Relaxed structures: Fm-3m BaTe(100) on R-3m MgCN2(01-12)

2 cells of BaTe(100) on 3 of MgCN2(01-12), with [011] along [01-1-1]; the film is strained by +2.0% and −2.0% in the plane and +0.3% along its normal. The learned potential PET-MAD placed the film on the substrate, for up to three pairs of terminations. DFT then relaxed up to 6 Å on each side of the interface, with the rest of the substrate held and the rest of the film rigid, and the same atoms of each slab alone.

The interface (12 Ba, 21 C, 21 Mg, 42 N and 12 Te atoms), relaxed in r2SCAN+rVV10:
108
Lattice="0 5.0642 0 -9.7286 0 0 0 0 50.4" pbc="T T F"
N -8.109 2.479 6.858
N -4.866 2.479 6.858
N -1.623 2.479 6.858
C -8.107 1.314 7.184
C -4.864 1.314 7.184
C -1.621 1.314 7.184
Mg -6.487 3.781 7.298
Mg -3.244 3.781 7.298
Mg -0.001 3.781 7.298
N -8.108 0.133 7.552
N -4.865 0.133 7.552
N -1.622 0.133 7.552
N -6.487 3.556 9.43
N -3.244 3.556 9.43
N -0.001 3.556 9.43
C -6.487 2.411 9.844
C -3.244 2.411 9.844
C -0.001 2.411 9.844
Mg -8.108 4.945 9.793
Mg -4.866 4.945 9.793
Mg -1.623 4.945 9.793
N -6.486 1.263 10.256
N -3.244 1.263 10.256
N -0.001 1.263 10.256
N -8.107 4.582 11.975
N -4.864 4.582 11.975
N -1.621 4.582 11.975
Mg -6.486 0.911 12.428
Mg -3.243 0.911 12.428
Mg 0 0.911 12.428
C -8.107 3.443 12.428
C -4.864 3.443 12.428
C -1.621 3.443 12.428
N -8.107 2.304 12.882
N -4.864 2.304 12.882
N -1.621 2.304 12.882
N -6.486 0.556 14.585
N -3.243 0.556 14.585
N 0 0.556 14.585
Mg -8.107 1.949 15.038
Mg -4.864 1.949 15.038
Mg -1.621 1.949 15.038
C -6.486 4.481 15.038
C -3.243 4.481 15.038
C 0 4.481 15.038
N -6.486 3.343 15.491
N -3.243 3.343 15.491
N 0 3.343 15.491
N -8.107 1.594 17.194
N -4.864 1.594 17.194
N -1.621 1.594 17.194
C -8.107 0.456 17.647
C -4.864 0.456 17.647
C -1.621 0.456 17.647
Mg -6.486 2.988 17.647
Mg -3.243 2.988 17.647
Mg 0 2.988 17.647
N -8.107 4.381 18.1
N -4.864 4.381 18.1
N -1.621 4.381 18.1
N -9.721 2.63 19.831
N -6.494 2.63 19.831
N -3.243 2.657 19.797
C -3.243 1.506 20.197
Mg -4.886 4.029 20.249
Mg -1.6 4.029 20.249
C -9.72 1.495 20.289
C -6.494 1.495 20.29
Mg -8.107 4.031 20.312
N -3.243 0.351 20.596
N -9.721 0.361 20.747
N -6.493 0.361 20.747
N -4.835 3.721 22.426
N -1.651 3.721 22.425
N -8.107 3.693 22.539
Mg -3.243 0.065 22.664
C -4.808 2.563 22.844
C -1.678 2.563 22.843
C -8.108 2.532 22.941
Mg -6.44 0.028 22.959
Mg -0.047 0.028 22.959
N -4.777 1.42 23.263
N -1.71 1.421 23.262
N -8.108 1.382 23.36
Ba -3.245 1.829 25.886
Te -5.721 4.349 25.977
Te -0.771 4.349 25.977
Ba -8.11 1.828 26.142
Te -3.247 1.823 29.446
Ba -5.669 4.356 29.495
Ba -0.825 4.356 29.495
Te -8.112 1.82 29.572
Ba -8.113 1.817 33.011
Ba -3.248 1.817 33.011
Te -5.681 4.349 33.011
Te -0.816 4.349 33.011
Te -8.113 1.817 36.531
Te -3.248 1.817 36.531
Ba -5.681 4.349 36.531
Ba -0.816 4.349 36.531
Te -5.677 4.355 40.03
Te -0.813 4.355 40.03
Ba -8.106 1.822 40.052
Ba -3.242 1.822 40.052
Te -8.108 1.822 43.53
Te -3.244 1.822 43.53
Ba -5.674 4.352 43.45
Ba -0.809 4.352 43.45

The strained slab of Fm-3m BaTe(100) alone (12 Ba and 12 Te atoms), relaxed in r2SCAN+rVV10:
24
Lattice="0 5.0642 0 -9.7286 0 0 0 0 30.72" pbc="T T F"
Te -5.679 4.34 6.602
Te -0.815 4.34 6.602
Ba -8.11 1.806 6.681
Ba -3.245 1.806 6.681
Te -8.115 1.808 10.101
Te -3.25 1.808 10.101
Ba -5.681 4.338 10.079
Ba -0.817 4.338 10.079
Ba -8.116 1.803 13.6
Ba -3.252 1.803 13.6
Te -5.684 4.335 13.6
Te -0.82 4.335 13.6
Te -8.116 1.803 17.119
Te -3.252 1.803 17.119
Ba -5.684 4.335 17.119
Ba -0.82 4.335 17.119
Ba -8.11 1.809 20.64
Ba -3.245 1.809 20.64
Te -5.68 4.341 20.619
Te -0.816 4.341 20.619
Ba -5.677 4.338 24.039
Ba -0.813 4.338 24.039
Te -8.111 1.808 24.118
Te -3.247 1.808 24.118
